Relaxed surfaces of YAlO3 (P63cm)

Miller indices refer to the conventional cell with roughly a = 5.9 Å, c = 11.3 Å. A slab's termination, or an adsorbate's site, needn't be the most stable one. Unless it was free, the lattice is the bulk crystal's, which may come from another functional.

A (11-20) slab (36 Al, 108 O and 36 Y atoms), relaxed in r2SCAN with the first 60 atoms held:
180
Lattice="10.2793 0 0 0 11.4773 0 0 0 32.4251" pbc="T T F"
O 0 1.8 13.585
O 3.296 9.671 13.665
O 6.983 9.671 13.665
Al 0 11.472 13.747
Al 3.42 11.472 13.736
Al 6.859 11.472 13.736
O 3.561 1.8 13.817
O 6.719 1.8 13.817
O 0 9.671 13.89
O 1.713 0.159 14.729
O 8.566 0.159 14.729
Y 1.713 2.675 14.729
Y 8.566 2.675 14.729
Y 5.14 3.15 14.729
O 5.14 5.517 14.729
O 1.713 5.897 14.729
O 8.566 5.897 14.729
Y 1.713 8.414 14.729
Y 8.566 8.414 14.729
Y 5.14 8.889 14.729
O 5.14 11.256 14.729
O 0 3.932 15.568
O 3.561 7.539 15.64
O 6.719 7.539 15.64
Al 0 5.733 15.711
Al 3.42 5.733 15.722
Al 6.859 5.733 15.722
O 3.296 3.932 15.793
O 6.983 3.932 15.793
O 0 7.539 15.873
O 5.14 1.8 16.552
O 1.843 9.671 16.632
O 8.436 9.671 16.632
Al 1.72 11.472 16.703
Al 5.14 11.472 16.714
Al 8.56 11.472 16.703
O 1.579 1.8 16.785
O 8.7 1.8 16.785
O 5.14 9.671 16.857
O 3.426 0.159 17.696
O 6.853 0.159 17.696
Y 3.426 2.675 17.696
Y 6.853 2.675 17.696
Y 0 3.15 17.696
O 0 5.517 17.696
O 3.426 5.897 17.696
O 6.853 5.897 17.696
Y 3.426 8.414 17.696
Y 6.853 8.414 17.696
Y 0 8.889 17.696
O 0 11.256 17.696
O 5.14 3.932 18.535
O 1.579 7.539 18.608
O 8.7 7.539 18.608
Al 1.72 5.733 18.689
Al 5.14 5.733 18.678
Al 8.56 5.733 18.689
O 1.843 3.932 18.76
O 8.436 3.932 18.76
O 5.14 7.539 18.84
O 0 1.562 7.637
O 3.521 1.697 7.806
O 6.758 1.697 7.806
O 3.328 9.8 7.754
O 6.951 9.8 7.754
O 0 9.672 7.88
Al 3.421 0.002 8.214
Al 6.859 0.002 8.214
Al 0 11.377 8.201
Y 1.685 2.568 8.752
Y 8.594 2.568 8.752
Y 5.14 3.076 8.761
Y 1.745 8.418 8.758
Y 8.535 8.418 8.758
Y 5.14 8.955 8.79
O 1.711 0.122 9.018
O 8.569 0.122 9.018
O 5.14 11.301 9.032
O 5.14 5.377 9.145
O 1.715 6.001 9.103
O 8.564 6.001 9.103
O 0 3.89 9.539
O 3.627 7.583 9.645
O 6.652 7.583 9.645
O 3.225 3.832 9.755
O 7.055 3.832 9.755
Al 3.421 5.707 9.791
Al 6.858 5.707 9.791
Al 0 5.777 9.781
O 0 7.671 9.878
O 5.14 1.834 10.637
O 1.858 9.643 10.704
O 8.421 9.643 10.704
Al 5.14 0.003 10.914
O 1.574 1.805 10.86
O 8.705 1.805 10.86
Al 1.723 11.458 10.896
Al 8.556 11.458 10.896
O 5.14 9.664 10.954
Y 3.413 2.747 11.747
Y 6.866 2.747 11.747
Y 0 3.18 11.726
Y 3.433 8.365 11.741
Y 6.847 8.365 11.741
Y 0 8.846 11.748
O 3.426 0.162 11.794
O 6.853 0.162 11.794
O 0 5.533 11.754
O 3.425 5.867 11.765
O 6.855 5.867 11.765
O 0 11.243 11.79
O 5.14 3.935 12.604
Al 1.714 5.734 12.743
Al 5.14 5.729 12.736
Al 8.565 5.734 12.743
O 1.583 7.532 12.673
O 8.696 7.532 12.673
O 1.828 3.938 12.826
O 8.452 3.938 12.826
O 5.14 7.525 12.906
O 0 1.786 19.519
O 3.312 9.677 19.6
O 6.967 9.677 19.6
Al 0 11.468 19.689
Al 3.425 11.473 19.682
Al 6.854 11.473 19.682
O 3.557 1.793 19.752
O 6.722 1.793 19.752
O 0 9.673 19.821
O 5.14 5.504 20.635
O 1.713 5.9 20.631
O 8.566 5.9 20.631
O 1.715 0.128 20.66
O 8.564 0.128 20.66
Y 1.707 2.627 20.684
Y 8.572 2.627 20.684
Y 5.14 3.107 20.677
Y 1.726 8.485 20.678
Y 8.553 8.485 20.678
Y 5.14 8.919 20.699
O 5.14 11.272 20.671
O 0 3.925 21.472
Al 0 5.742 21.512
Al 3.416 5.72 21.529
Al 6.863 5.72 21.529
O 3.565 7.544 21.565
O 6.714 7.544 21.565
O 3.281 3.904 21.721
O 6.998 3.904 21.721
O 0 7.573 21.788
O 5.14 1.933 22.547
Al 5.14 0.039 22.644
Al 1.719 11.446 22.634
Al 8.56 11.446 22.634
O 1.915 9.571 22.67
O 8.364 9.571 22.67
O 1.512 1.844 22.78
O 8.767 1.844 22.78
O 5.14 9.629 22.886
O 3.424 0.262 23.323
O 6.855 0.262 23.323
O 0 11.116 23.28
O 0 5.563 23.394
O 3.429 5.86 23.407
O 6.85 5.86 23.407
Y 0 3.217 23.635
Y 3.395 2.68 23.667
Y 6.884 2.68 23.667
Y 3.455 8.306 23.673
Y 6.825 8.306 23.673
Y 0 8.815 23.664
Al 5.14 5.638 24.224
Al 1.719 5.741 24.212
Al 8.56 5.741 24.212
O 5.14 3.934 24.545
O 1.619 7.435 24.619
O 8.66 7.435 24.619
O 1.811 4.061 24.671
O 8.468 4.061 24.671
O 5.14 7.301 24.788
